Relaxed crystal structures

LiScTe2 (P-3m1), relaxed in r2SCAN:
{"group": "P-3m1", "cell": {"a": 4.15, "c": 6.981}, "sites": [["Li", "1a", 0, 0, 0], ["Sc", "1b", 0, 0, 0.5], ["Te", "2d", "1/3", "2/3", 0.2565]]}

Na2CdTe2 (Ibam), relaxed in r2SCAN:
{"group": "Ibam", "cell": {"a": 7.496, "b": 12.479, "c": 6.743}, "sites": [["Na", "8j", 0.1522, 0.3696, 0], ["Cd", "4a", 0, 0, 0.25], ["Te", "8j", 0.2309, 0.1237, 0]]}

Na2MgTe2 (Ibam), relaxed in r2SCAN:
{"group": "Ibam", "cell": {"a": 7.494, "b": 12.438, "c": 6.695}, "sites": [["Na", "8j", 0.1448, 0.3639, 0], ["Mg", "4a", 0, 0, 0.25], ["Te", "8j", 0.2259, 0.1175, 0]]}

ZrIrAs (Pnma), relaxed in r2SCAN:
{"group": "Pnma", "cell": {"a": 6.653, "b": 3.963, "c": 7.567}, "sites": [["Zr", "4c", 0.0261, 0.25, 0.6824], ["Ir", "4c", 0.1411, 0.25, 0.0645], ["As", "4c", 0.7569, 0.25, 0.1207]]}
